Relaxed surfaces of Zn3SSe2 (Imm2)

Miller indices refer to the conventional cell with roughly a = 3.9 Å, b = 11.8 Å, c = 5.5 Å. A slab's termination, or an adsorbate's site, needn't be the most stable one. Unless it was free, the lattice is the bulk crystal's, which may come from another functional.

A (010) slab (3 S, 6 Se and 9 Zn atoms), relaxed in r2SCAN+rVV10:
18
Lattice="3.9242 0 0 0 5.5439 0 0 0 29.6162" pbc="T T F"
Se 0 0.082 6.788
Zn 1.962 4.493 7.486
Zn 0 1.426 8.812
S 1.962 2.735 8.934
Zn 1.962 4.084 10.847
Se 0 5.537 10.839
Zn 0 1.305 12.9
Se 1.962 2.744 12.87
Zn 1.962 4.221 14.808
S 0 5.51 14.808
Zn 0 1.305 16.716
Se 1.962 2.744 16.746
Zn 1.962 4.084 18.769
Se 0 5.537 18.777
S 1.962 2.735 20.682
Zn 0 1.426 20.804
Zn 1.962 4.493 22.131
Se 0 0.082 22.828

A (100) slab (6 S, 12 Se and 18 Zn atoms), relaxed in r2SCAN+rVV10:
36
Lattice="5.5439 0 0 0 11.7759 0 0 0 23.7505" pbc="T T F"
Se 0.011 3.943 6.746
Se 0.011 7.832 6.746
S 0.002 0 6.919
Zn 1.06 1.924 7.422
Zn 1.06 9.852 7.422
Zn 1.173 5.888 7.473
Zn 4.249 3.993 8.792
Zn 4.249 7.783 8.792
Zn 4.34 0 8.883
Se 2.886 1.964 8.958
S 2.886 5.888 8.979
Se 2.886 9.812 8.958
Se 0.096 3.942 10.841
Se 0.096 7.834 10.841
S 0.096 0 10.872
Zn 1.449 1.903 10.945
Zn 1.582 5.888 10.946
Zn 1.449 9.873 10.945
Zn 4.354 0 12.805
Zn 4.221 3.985 12.805
Zn 4.221 7.791 12.805
Se 2.868 1.946 12.91
S 2.868 5.888 12.878
Se 2.868 9.83 12.91
S 0.114 0 14.772
Se 0.114 3.924 14.793
Se 0.114 7.852 14.793
Zn 1.568 5.888 14.867
Zn 1.477 1.895 14.958
Zn 1.477 9.88 14.958
Zn 3.945 0 16.277
Zn 3.832 3.964 16.329
Zn 3.832 7.812 16.329
S 2.774 5.888 16.831
Se 2.783 1.945 17.004
Se 2.783 9.831 17.004

A (132) slab (6 S, 12 Se and 18 Zn atoms), relaxed in r2SCAN+rVV10 with the first 12 atoms held:
36
Lattice="6.7971 0 0 -0.0047 9.6089 0 0 0 23.8734" pbc="T T F"
Zn 2.209 5.615 10.892
Zn 6.75 2.337 11.02
Se 2.24 3.184 10.956
Se 4.526 6.387 10.969
Zn 4.595 8.818 10.963
S 6.786 9.599 10.952
Zn 3.467 2.414 12.924
S 5.658 3.195 12.913
Se 1.108 6.389 12.918
Zn 1.076 8.82 12.854
Se 3.393 9.592 12.93
Zn 5.617 5.542 12.981
Se 4.573 6.293 6.841
Se 0.114 9.511 6.85
S 2.278 3.214 6.962
Zn 4.819 8.568 7.443
Zn 0.349 2.174 7.483
Zn 2.495 5.387 7.554
Zn 3.319 2.437 8.862
Zn 5.673 5.636 8.912
Se 5.636 3.193 9.02
S 1.082 6.428 9.018
Zn 1.046 8.783 8.98
Se 3.357 9.607 9.006
Se 6.746 0.016 14.856
Zn 6.699 2.464 14.902
Se 2.238 3.213 14.876
S 4.502 6.391 14.863
Zn 2.279 5.654 14.987
Zn 4.469 8.735 14.988
Zn 3.691 2.087 16.399
Zn 5.915 5.419 16.365
Zn 1.469 8.618 16.386
S 3.463 9.513 16.917
Se 5.72 3.145 17.021
Se 1.193 6.361 17.045
